Relaxed structures: P4/nmm Bi2OS2(001) on I4/mmm Ba2SnO4(001)

5 cells of Bi2OS2(001) on 5 of Ba2SnO4(001), with [1-20] along [2-10]; the film is strained by +4.9% and +4.9% in the plane and −2.6% along its normal. The learned potential PET-MAD placed the film on the substrate, for up to three pairs of terminations. DFT then relaxed up to 6 Å on each side of the interface, with the rest of the substrate held and the rest of the film rigid, and the same atoms of each slab alone.

The interface (30 Ba, 40 Bi, 80 O, 40 S and 15 Sn atoms), relaxed in r2SCAN+rVV10:
205
Lattice="4.1438 8.2876 0 -8.2876 4.1438 0 0 0 57.6" pbc="T T F"
O -0.004 0.004 6.637
O -4.148 4.147 6.637
O -0.004 4.147 6.637
O -4.148 8.291 6.637
O -0.004 8.291 6.637
Ba -2.071 2.072 6.735
Ba -6.215 6.216 6.735
Ba -2.071 6.216 6.735
Ba 2.072 6.216 6.735
Ba -2.071 10.36 6.735
Sn -0.004 0.001 8.676
O -4.146 2.074 8.679
O -0.002 2.074 8.679
O -6.219 4.144 8.679
Sn -4.148 4.145 8.676
O -2.075 4.144 8.679
Sn -0.004 4.145 8.676
O 2.069 4.144 8.679
O -4.146 6.217 8.679
O -0.002 6.217 8.679
Sn -4.148 8.289 8.676
O -2.075 8.288 8.679
Sn -0.004 8.289 8.676
O 2.069 8.288 8.679
O -4.146 10.361 8.679
Ba -2.076 2.071 10.621
Ba -6.22 6.215 10.621
Ba -2.076 6.215 10.621
Ba 2.068 6.215 10.621
Ba -2.076 10.359 10.621
O -0.001 0.005 10.745
O -4.145 4.149 10.745
O -0.001 4.149 10.745
O -4.145 8.292 10.745
O -0.001 8.292 10.745
O -2.072 2.072 13.242
O -6.216 6.216 13.242
O -2.072 6.216 13.242
O 2.072 6.216 13.242
O -2.072 10.359 13.242
Ba 0 0 13.366
Ba -4.144 4.144 13.366
Ba 0 4.144 13.366
Ba -4.144 8.288 13.366
Ba 0 8.288 13.366
O -4.144 2.072 15.313
Sn -2.072 2.072 15.313
O 0 2.072 15.313
O -6.216 4.144 15.313
O -2.072 4.144 15.313
O 2.072 4.144 15.313
Sn -6.216 6.216 15.313
O -4.144 6.216 15.313
Sn -2.072 6.216 15.313
O 0 6.216 15.313
Sn 2.072 6.216 15.313
O -2.072 8.288 15.313
O 2.072 8.288 15.313
O -4.144 10.359 15.313
Sn -2.072 10.359 15.313
Ba 0 0 17.259
Ba -4.144 4.144 17.259
Ba 0 4.144 17.259
Ba -4.144 8.288 17.259
Ba 0 8.288 17.259
O -2.072 2.072 17.383
O -6.216 6.216 17.383
O -2.072 6.216 17.383
O 2.072 6.216 17.383
O -2.072 10.359 17.383
O -4.123 4.113 19.881
O -0.017 4.174 19.876
O -4.11 8.305 19.88
O -0.001 8.289 19.915
O 4.119 8.263 19.878
Ba -2.08 2.07 20.01
Ba -6.211 6.213 20
Ba -2.063 6.217 20.009
Ba 2.071 6.223 20.009
Ba -2.068 10.35 20.011
O -0.008 2.061 21.89
Sn -8.274 4.144 21.947
O -6.202 4.13 21.904
Sn 0.004 4.131 21.946
O 2.066 4.153 21.893
O -4.132 6.223 21.901
O -2.069 4.141 21.951
Sn -4.14 4.153 21.954
O -0.002 6.22 22
Sn -4.154 8.286 21.951
O -2.067 8.295 22.006
Sn 0.001 8.286 21.992
O 2.068 8.284 22.003
O -4.143 10.358 21.956
O 0.007 10.353 22.01
Ba -2.096 2.087 23.895
Ba -6.219 6.215 23.878
Ba -2.043 6.196 23.883
Ba 2.093 6.245 23.887
Ba -2.094 10.335 23.889
O -8.215 4.146 23.978
O 0.008 4.065 23.976
O -4.126 4.209 23.992
O -4.217 8.291 23.989
O 0 8.278 24.088
S -0.631 5.459 27.043
S 2.735 7.961 27.065
S -6.319 6.321 27.223
Bi 0.035 8.116 27.195
S -2.969 8.888 27.173
Bi -0.713 2.393 27.328
S -3.872 2.919 27.251
Bi -3.33 5.519 27.31
Bi -5.634 8.976 27.299
Bi -2.485 11.521 27.377
S -0.051 8.284 29.724
S -0.86 2.555 29.773
S -6.718 3.412 29.821
S 2.461 5.03 29.75
S -3.381 5.832 29.763
Bi -3.801 3.245 31.058
Bi -0.486 5.731 31.058
Bi -6.288 6.56 31.058
Bi 2.829 8.217 31.058
Bi -2.973 9.046 31.058
O 0.352 0.996 32.242
O -2.134 4.311 32.242
O 1.181 6.798 32.242
O -4.62 7.626 32.242
O -1.305 10.112 32.242
O -2.552 1.401 32.252
O 0.763 3.887 32.252
O -5.038 4.716 32.252
O -1.723 7.202 32.252
O -4.209 10.517 32.252
Bi -0.887 2.852 33.445
Bi -6.688 3.68 33.445
Bi 2.428 5.338 33.445
Bi -3.373 6.167 33.445
Bi -0.058 8.653 33.445
S -3.793 2.983 34.743
S -0.478 5.469 34.743
S -6.28 6.298 34.743
S 2.837 7.955 34.743
S -2.965 8.784 34.743
Bi -3.741 2.912 37.239
Bi -0.426 5.398 37.239
Bi -6.228 6.227 37.239
Bi 2.889 7.884 37.239
Bi -2.913 8.713 37.239
S -0.973 2.728 37.506
S -6.774 3.557 37.506
S 2.342 5.214 37.506
S -3.459 6.043 37.506
S -0.144 8.529 37.506
S -3.866 3.148 40.539
S -0.551 5.634 40.539
S -6.352 6.463 40.539
S 2.764 8.121 40.539
S -3.037 8.95 40.539
Bi -0.873 2.496 40.818
Bi 2.442 4.982 40.818
Bi -3.359 5.811 40.818
Bi -0.044 8.297 40.818
Bi -2.53 11.612 40.818
S -0.896 2.57 43.309
S -6.698 3.399 43.309
S 2.419 5.057 43.309
S -3.382 5.885 43.309
S -0.067 8.372 43.309
Bi -3.801 3.245 44.618
Bi -0.486 5.731 44.618
Bi -6.288 6.56 44.618
Bi 2.829 8.217 44.618
Bi -2.973 9.046 44.618
O 0.352 0.996 45.801
O -2.552 1.401 45.812
O 0.763 3.887 45.812
O -2.134 4.311 45.801
O -5.038 4.716 45.812
O 1.181 6.798 45.801
O -1.723 7.202 45.812
O -4.62 7.626 45.801
O -1.305 10.112 45.801
O -4.209 10.517 45.812
Bi -0.887 2.852 47.004
Bi -6.688 3.68 47.004
Bi 2.428 5.338 47.004
Bi -3.373 6.167 47.004
Bi -0.058 8.653 47.004
S -3.81 2.954 48.284
S -0.495 5.44 48.284
S -6.296 6.269 48.284
S 2.821 7.926 48.284
S -2.981 8.755 48.284
Bi -3.715 2.719 50.745
Bi -0.4 5.205 50.745
Bi -6.201 6.034 50.745
Bi 2.915 7.691 50.745
Bi -2.886 8.52 50.745
S -1 2.609 50.911
S -6.801 3.438 50.911
S 2.315 5.095 50.911
S -3.486 5.924 50.911
S -0.171 8.41 50.911

The strained slab of P4/nmm Bi2OS2(001) alone (40 Bi, 20 O and 40 S atoms), relaxed in r2SCAN+rVV10:
100
Lattice="4.1438 8.2876 0 -8.2876 4.1438 0 0 0 38.4" pbc="T T F"
S -3.655 2.987 7.275
S -0.341 5.473 7.276
S -6.142 6.301 7.276
S 2.975 7.959 7.275
S -2.826 8.787 7.276
Bi -0.986 2.332 7.482
Bi 2.329 4.818 7.482
Bi -3.473 5.647 7.483
Bi -0.157 8.133 7.482
Bi -2.644 11.448 7.483
S -0.87 2.518 9.944
S -6.671 3.347 9.945
S 2.444 5.004 9.944
S -3.356 5.833 9.945
S -0.041 8.32 9.944
Bi -3.783 3.228 11.23
Bi -0.468 5.714 11.23
Bi -6.269 6.543 11.23
Bi 2.847 8.201 11.23
Bi -2.954 9.029 11.23
O 0.371 0.98 12.414
O -2.533 1.384 12.424
O 0.782 3.871 12.424
O -2.116 4.295 12.414
O -5.02 4.699 12.424
O 1.199 6.781 12.414
O -1.705 7.186 12.424
O -4.602 7.61 12.414
O -1.287 10.096 12.414
O -4.191 10.501 12.424
Bi -0.869 2.835 13.616
Bi -6.67 3.664 13.616
Bi 2.446 5.321 13.616
Bi -3.355 6.15 13.616
Bi -0.04 8.636 13.616
S -3.775 2.966 14.915
S -0.46 5.452 14.915
S -6.261 6.281 14.915
S 2.855 7.939 14.915
S -2.946 8.768 14.915
Bi -3.723 2.895 17.41
Bi -0.408 5.381 17.41
Bi -6.209 6.21 17.41
Bi 2.907 7.868 17.41
Bi -2.894 8.696 17.41
S -0.954 2.712 17.677
S -6.756 3.54 17.677
S 2.361 5.198 17.677
S -3.441 6.027 17.677
S -0.126 8.513 17.677
S -3.848 3.132 20.71
S -0.533 5.618 20.71
S -6.334 6.447 20.71
S 2.783 8.104 20.71
S -3.019 8.933 20.71
Bi -0.854 2.479 20.989
Bi 2.461 4.965 20.989
Bi -3.34 5.794 20.989
Bi -0.025 8.281 20.989
Bi -2.512 11.596 20.989
S -0.878 2.554 23.481
S -6.679 3.383 23.481
S 2.437 5.04 23.481
S -3.364 5.869 23.481
S -0.049 8.355 23.481
Bi -3.783 3.228 24.789
Bi -0.468 5.714 24.789
Bi -6.269 6.543 24.789
Bi 2.847 8.201 24.789
Bi -2.954 9.029 24.789
O 0.371 0.98 25.973
O -2.533 1.384 25.983
O 0.782 3.871 25.983
O -2.116 4.295 25.973
O -5.02 4.699 25.983
O 1.199 6.781 25.973
O -1.705 7.186 25.983
O -4.602 7.61 25.973
O -1.287 10.096 25.973
O -4.191 10.501 25.983
Bi -0.869 2.835 27.175
Bi -6.67 3.664 27.175
Bi 2.446 5.321 27.175
Bi -3.355 6.15 27.175
Bi -0.04 8.636 27.175
S -3.791 2.937 28.455
S -0.476 5.423 28.455
S -6.278 6.252 28.455
S 2.839 7.91 28.455
S -2.962 8.739 28.455
Bi -3.697 2.702 30.917
Bi -0.382 5.188 30.917
Bi -6.183 6.017 30.917
Bi 2.934 7.675 30.917
Bi -2.868 8.504 30.917
S -0.982 2.593 31.082
S -6.783 3.421 31.082
S 2.333 5.079 31.082
S -3.468 5.908 31.082
S -0.153 8.394 31.082
